Relaxed surfaces of AlAg5 (P-62m)

Miller indices refer to the conventional cell with roughly a = 5.0 Å, c = 4.7 Å. A slab's termination, or an adsorbate's site, needn't be the most stable one. Unless it was free, the lattice is the bulk crystal's, which may come from another functional.

A (0001) slab with H added as an adsorbate (30 Ag, 6 Al and 1 H atoms), relaxed in r2SCAN with the first 18 atoms held:
37
Lattice="0 8.6058 0 -7.4528 4.3029 0 0 0 21.4888" pbc="T T F"
Ag -2.484 1.434 5.902
Ag -4.969 2.869 5.902
Ag 0 2.869 5.902
Ag -4.969 5.737 5.902
Ag 0 5.737 5.902
Ag -2.484 7.171 5.902
Al 0 0 6.003
Al -2.484 4.303 6.003
Al -4.969 8.606 6.003
Ag -0.81 1.403 8.313
Ag -3.294 2.9 8.313
Ag -5.833 4.303 8.313
Ag -0.865 4.303 8.313
Ag -3.294 5.705 8.313
Ag -5.778 7.203 8.313
Ag -0.81 7.203 8.313
Ag -3.349 8.606 8.313
Ag -5.778 10.008 8.313
Al 0 0 10.543
Al -2.484 4.303 10.588
Al -4.969 8.606 10.606
Ag -2.471 1.43 10.682
Ag -4.979 2.878 10.682
Ag -0.003 2.855 10.682
Ag -4.979 5.727 10.682
Ag -0.003 5.751 10.682
Ag -2.471 7.175 10.682
Ag -3.296 2.897 13.015
Ag -0.861 4.303 13.015
Ag -3.296 5.708 13.015
Ag -5.774 7.21 13.024
Ag -3.357 8.606 13.024
Ag -5.774 10.002 13.024
Ag -0.821 1.423 13.081
Ag -5.81 4.303 13.081
Ag -0.821 7.183 13.081
H 0 0 14.074

A (0001) slab with H added as an adsorbate (30 Ag, 6 Al and 1 H atoms), relaxed in r2SCAN with the first 18 atoms held:
37
Lattice="0 8.6058 0 -7.4528 4.3029 0 0 0 21.4888" pbc="T T F"
Ag -2.484 1.434 5.902
Ag -4.969 2.869 5.902
Ag 0 2.869 5.902
Ag -4.969 5.737 5.902
Ag 0 5.737 5.902
Ag -2.484 7.171 5.902
Al 0 0 6.003
Al -2.484 4.303 6.003
Al -4.969 8.606 6.003
Ag -0.81 1.403 8.313
Ag -3.294 2.9 8.313
Ag -5.833 4.303 8.313
Ag -0.865 4.303 8.313
Ag -3.294 5.705 8.313
Ag -5.778 7.203 8.313
Ag -0.81 7.203 8.313
Ag -3.349 8.606 8.313
Ag -5.778 10.008 8.313
Al -7.413 4.303 10.645
Al -2.484 4.303 10.571
Ag -7.438 7.166 10.64
Al -4.948 8.606 10.597
Ag -7.438 10.045 10.64
Ag -2.479 1.456 10.675
Ag -4.959 2.874 10.652
Ag -4.959 5.732 10.652
Ag -2.479 7.15 10.675
Ag -0.777 1.394 12.991
Ag -3.259 2.876 13.044
Ag -0.823 4.303 12.957
Ag -3.259 5.73 13.044
Ag -5.767 7.209 12.98
Ag -0.777 7.212 12.991
Ag -3.32 8.606 12.977
Ag -5.767 10.002 12.98
Ag -5.786 4.303 13.098
H -4.054 4.303 14.021

A (0001) slab with H added as an adsorbate (30 Ag, 6 Al and 1 H atoms), relaxed in r2SCAN with the first 18 atoms held:
37
Lattice="0 8.6058 0 -7.4528 4.3029 0 0 0 21.4888" pbc="T T F"
Ag -0.818 1.417 5.931
Ag -3.302 2.886 5.931
Ag -5.816 4.303 5.931
Ag -0.848 4.303 5.931
Ag -3.302 5.72 5.931
Ag -5.787 7.189 5.931
Ag -0.818 7.189 5.931
Ag -3.332 8.606 5.931
Ag -5.787 10.023 5.931
Al 0 0 8.313
Ag -2.484 1.434 8.313
Ag -4.969 2.869 8.313
Ag 0 2.869 8.313
Al -2.484 4.303 8.313
Ag -4.969 5.737 8.313
Ag 0 5.737 8.313
Ag -2.484 7.171 8.313
Al -4.969 8.606 8.313
Ag -5.856 4.303 10.643
Ag -0.903 4.303 10.599
Ag -3.373 8.606 10.619
Ag -0.824 1.407 10.654
Ag -3.328 2.899 10.663
Ag -3.328 5.707 10.663
Ag -5.797 7.199 10.664
Ag -0.824 7.199 10.654
Ag -5.797 10.013 10.664
Al -2.504 4.303 12.911
Al -4.986 8.606 12.936
Al -0.147 8.606 12.906
Ag -0.06 2.895 13.008
Ag -0.06 5.711 13.008
Ag -4.989 5.767 13.085
Ag -2.53 7.171 13.071
Ag -2.53 10.04 13.071
Ag -4.989 11.444 13.085
H -6.175 4.303 13.919

A (0001) slab with H added as an adsorbate (30 Ag, 6 Al and 1 H atoms), relaxed in r2SCAN with the first 18 atoms held:
37
Lattice="0 8.6058 0 -7.4528 4.3029 0 0 0 21.4888" pbc="T T F"
Ag -0.818 1.417 5.931
Ag -3.302 2.886 5.931
Ag -5.816 4.303 5.931
Ag -0.848 4.303 5.931
Ag -3.302 5.72 5.931
Ag -5.787 7.189 5.931
Ag -0.818 7.189 5.931
Ag -3.332 8.606 5.931
Ag -5.787 10.023 5.931
Al 0 0 8.313
Ag -2.484 1.434 8.313
Ag -4.969 2.869 8.313
Ag 0 2.869 8.313
Al -2.484 4.303 8.313
Ag -4.969 5.737 8.313
Ag 0 5.737 8.313
Ag -2.484 7.171 8.313
Al -4.969 8.606 8.313
Ag -3.291 2.905 10.609
Ag -0.87 4.303 10.609
Ag -3.291 5.7 10.609
Ag -5.776 7.207 10.636
Ag -3.353 8.606 10.636
Ag -5.776 10.005 10.636
Ag -0.811 1.405 10.673
Ag -5.83 4.303 10.673
Ag -0.811 7.2 10.673
Al 0 0 12.913
Al -2.484 4.303 12.926
Al -4.969 8.606 12.942
Ag -2.513 1.45 13.006
Ag -4.941 2.852 13.006
Ag 0 2.901 13.006
Ag 0 5.705 13.006
Ag -4.941 5.754 13.006
Ag -2.513 7.155 13.006
H 0 0 14.525

A (11-20) slab (20 Ag and 4 Al atoms), relaxed in r2SCAN with the first 12 atoms held:
24
Lattice="4.7259 0 0 0 8.6058 0 0 0 22.7176" pbc="T T F"
Ag 2.363 0 5.977
Ag 2.363 2.9 6.016
Ag 2.363 5.706 6.016
Ag 0 1.465 6.762
Al 0 4.303 6.77
Ag 0 7.141 6.762
Ag 2.363 4.303 8.434
Ag 2.363 1.403 8.489
Ag 2.363 7.203 8.489
Al 0 0 9.299
Ag 0 2.869 9.299
Ag 0 5.737 9.299
Ag 2.363 0 10.952
Ag 2.363 2.907 11.018
Ag 2.363 5.699 11.018
Ag 0 1.432 11.707
Ag 0 7.174 11.707
Al 0 4.303 11.804
Ag 2.363 4.303 13.513
Ag 2.363 1.376 13.611
Ag 2.363 7.229 13.611
Al 0 0 14.015
Ag 0 2.852 14.141
Ag 0 5.754 14.141

A (11-20) slab (20 Ag and 4 Al atoms), relaxed in r2SCAN with the first 12 atoms held:
24
Lattice="4.7259 0 0 0 8.6058 0 0 0 22.7176" pbc="T T F"
Ag 0 2.868 6.043
Ag 0 5.737 6.043
Al 0 0 6.152
Ag 2.363 1.378 6.598
Ag 2.363 7.227 6.598
Ag 2.363 4.303 6.746
Ag 0 1.434 8.434
Al 0 4.303 8.434
Ag 0 7.171 8.434
Ag 2.363 2.9 9.244
Ag 2.363 5.705 9.244
Ag 2.363 0 9.299
Al 0 0 10.875
Ag 0 2.876 10.918
Ag 0 5.73 10.918
Ag 2.363 1.401 11.748
Ag 2.363 7.205 11.748
Ag 2.363 4.303 11.78
Ag 0 1.463 13.451
Al 0 4.303 13.452
Ag 0 7.142 13.451
Ag 2.363 2.901 14.203
Ag 2.363 5.705 14.203
Ag 2.363 0 14.251

A (11-20) slab with H added as an adsorbate (40 Ag, 8 Al and 1 H atoms), relaxed in r2SCAN with the first 24 atoms held:
49
Lattice="-9.4518 0 0 -4.7259 -8.6058 0 0 0 22.7176" pbc="T T F"
Ag -11.815 -5.706 6.016
Ag -7.089 -5.706 6.016
Ag -7.089 -2.9 6.016
Ag -2.363 -2.9 6.016
Ag -7.089 0 5.977
Ag -2.363 0 5.977
Ag -9.452 -7.141 6.762
Ag -4.726 -7.141 6.762
Al -9.452 -4.303 6.77
Al -4.726 -4.303 6.77
Ag -9.452 -1.465 6.762
Ag -4.726 -1.465 6.762
Ag -7.089 -4.303 8.434
Ag -2.363 -4.303 8.434
Ag -11.815 -7.203 8.489
Ag -7.089 -7.203 8.489
Ag -7.089 -1.403 8.489
Ag -2.363 -1.403 8.489
Ag -9.452 -5.737 9.299
Ag -4.726 -5.737 9.299
Ag -9.452 -2.869 9.299
Ag -4.726 -2.869 9.299
Al -4.726 0 9.299
Al 0 0 9.299
Ag -11.835 -8.604 10.948
Ag -2.383 -0.002 10.948
Ag -11.806 -5.701 11.013
Ag -7.101 -5.688 11.048
Ag -7.101 -2.917 11.048
Ag -2.354 -2.904 11.013
Ag -9.477 -7.182 11.703
Ag -4.751 -7.141 11.718
Al -4.715 -4.303 11.703
Ag -4.751 -1.465 11.718
Ag -9.477 -1.424 11.703
Al -9.443 -4.303 11.844
Ag -2.472 -4.303 13.494
Ag -11.927 -7.205 13.618
Ag -7.211 -7.246 13.587
Ag -7.226 -4.303 13.577
Ag -7.211 -1.36 13.587
Ag -2.475 -1.4 13.618
Al -4.858 -8.582 13.976
Al -4.858 -0.023 13.976
Ag -9.579 -5.764 14.159
Ag -4.851 -5.782 14.189
Ag -9.579 -2.841 14.159
Ag -4.851 -2.824 14.189
H -5.797 -4.303 14.907

A (11-20) slab with H added as an adsorbate (40 Ag, 8 Al and 1 H atoms), relaxed in r2SCAN with the first 24 atoms held:
49
Lattice="-9.4518 0 0 -4.7259 -8.6058 0 0 0 22.7176" pbc="T T F"
Ag -9.452 -5.737 6.043
Ag -4.726 -5.737 6.043
Ag -9.452 -2.868 6.043
Ag -4.726 -2.868 6.043
Al -4.726 0 6.152
Al 0 0 6.152
Ag -11.815 -7.227 6.598
Ag -7.089 -7.227 6.598
Ag -7.089 -1.378 6.598
Ag -2.363 -1.378 6.598
Ag -7.089 -4.303 6.746
Ag -2.363 -4.303 6.746
Ag -9.452 -7.171 8.434
Ag -4.726 -7.171 8.434
Al -9.452 -4.303 8.434
Al -4.726 -4.303 8.434
Ag -9.452 -1.434 8.434
Ag -4.726 -1.434 8.434
Ag -11.815 -5.705 9.244
Ag -7.089 -5.705 9.244
Ag -7.089 -2.9 9.244
Ag -2.363 -2.9 9.244
Ag -7.089 0 9.299
Ag -2.363 0 9.299
Al -4.727 -8.6 10.897
Ag -9.45 -5.733 10.91
Ag -4.72 -5.746 10.945
Ag -9.474 -2.883 10.902
Ag -4.737 -2.879 10.894
Al -4.724 -0.003 10.889
Ag -11.804 -7.199 11.724
Ag -2.392 -1.407 11.742
Ag -7.049 -7.211 11.762
Ag -11.822 -4.325 11.81
Ag -7.111 -4.305 11.768
Ag -7.111 -1.389 11.757
Ag -9.444 -7.146 13.415
Al -4.754 -4.252 13.408
Ag -9.493 -1.496 13.422
Ag -4.769 -1.451 13.434
Ag -4.738 -7.123 13.515
Al -9.5 -4.317 13.462
Ag -7.128 -5.694 14.192
Ag -7.121 -2.894 14.188
Ag -2.412 -2.895 14.199
Ag -2.392 -0.009 14.236
Ag -11.795 -5.7 14.275
Ag -7.099 -0.026 14.262
H -12.813 -7.161 14.917

A (11-20) slab with H added as an adsorbate (40 Ag, 8 Al and 1 H atoms), relaxed in r2SCAN with the first 24 atoms held:
49
Lattice="-9.4518 0 0 -4.7259 -8.6058 0 0 0 22.7176" pbc="T T F"
Ag -11.815 -5.706 6.016
Ag -7.089 -5.706 6.016
Ag -7.089 -2.9 6.016
Ag -2.363 -2.9 6.016
Ag -7.089 0 5.977
Ag -2.363 0 5.977
Ag -9.452 -7.141 6.762
Ag -4.726 -7.141 6.762
Al -9.452 -4.303 6.77
Al -4.726 -4.303 6.77
Ag -9.452 -1.465 6.762
Ag -4.726 -1.465 6.762
Ag -7.089 -4.303 8.434
Ag -2.363 -4.303 8.434
Ag -11.815 -7.203 8.489
Ag -7.089 -7.203 8.489
Ag -7.089 -1.403 8.489
Ag -2.363 -1.403 8.489
Ag -9.452 -5.737 9.299
Ag -4.726 -5.737 9.299
Ag -9.452 -2.869 9.299
Ag -4.726 -2.869 9.299
Al -4.726 0 9.299
Al 0 0 9.299
Ag -7.089 0 10.942
Ag -2.363 0 10.942
Ag -11.806 -5.698 11.024
Ag -7.098 -5.698 11.024
Ag -7.098 -2.907 11.024
Ag -2.354 -2.907 11.024
Ag -9.452 -7.191 11.702
Ag -4.726 -7.126 11.735
Al -4.726 -4.303 11.714
Ag -4.726 -1.479 11.735
Ag -9.452 -1.415 11.702
Al -9.452 -4.303 11.833
Ag -11.81 -4.303 13.508
Ag -7.094 -4.303 13.508
Ag -11.802 -7.226 13.589
Ag -7.102 -7.226 13.589
Ag -7.102 -1.38 13.589
Ag -2.35 -1.38 13.589
Al -4.726 -8.573 13.976
Al -4.726 -0.033 13.976
Ag -9.452 -5.754 14.15
Ag -9.452 -2.851 14.15
Ag -4.726 -5.782 14.206
Ag -4.726 -2.824 14.206
H -4.726 -4.303 15.23

A (11-20) slab with H added as an adsorbate (40 Ag, 8 Al and 1 H atoms), relaxed in r2SCAN with the first 24 atoms held:
49
Lattice="-9.4518 0 0 -4.7259 -8.6058 0 0 0 22.7176" pbc="T T F"
Ag -11.815 -5.706 6.016
Ag -7.089 -5.706 6.016
Ag -7.089 -2.9 6.016
Ag -2.363 -2.9 6.016
Ag -7.089 0 5.977
Ag -2.363 0 5.977
Ag -9.452 -7.141 6.762
Ag -4.726 -7.141 6.762
Al -9.452 -4.303 6.77
Al -4.726 -4.303 6.77
Ag -9.452 -1.465 6.762
Ag -4.726 -1.465 6.762
Ag -7.089 -4.303 8.434
Ag -2.363 -4.303 8.434
Ag -11.815 -7.203 8.489
Ag -7.089 -7.203 8.489
Ag -7.089 -1.403 8.489
Ag -2.363 -1.403 8.489
Ag -9.452 -5.737 9.299
Ag -4.726 -5.737 9.299
Ag -9.452 -2.869 9.299
Ag -4.726 -2.869 9.299
Al -4.726 0 9.299
Al 0 0 9.299
Ag -7.104 0 10.933
Ag -2.347 0 10.933
Ag -11.824 -5.698 11
Ag -7.08 -5.698 11
Ag -7.098 -2.908 11
Ag -2.354 -2.908 11
Ag -9.452 -7.176 11.683
Ag -4.726 -1.43 11.683
Ag -4.726 -7.182 11.787
Al -9.452 -4.317 11.802
Al -4.726 -4.289 11.802
Ag -9.452 -1.424 11.787
Ag -7.089 -4.303 13.499
Ag -2.363 -4.303 13.499
Ag -11.817 -7.216 13.561
Ag -7.086 -7.216 13.561
Ag -7.091 -1.39 13.561
Ag -2.361 -1.39 13.561
Al -4.726 0 13.979
Ag -9.452 -5.783 14.138
Ag -4.726 -5.697 14.147
Ag -9.452 -2.909 14.147
Ag -4.726 -2.823 14.138
Al 0 0 14.217
H 0 0 15.823
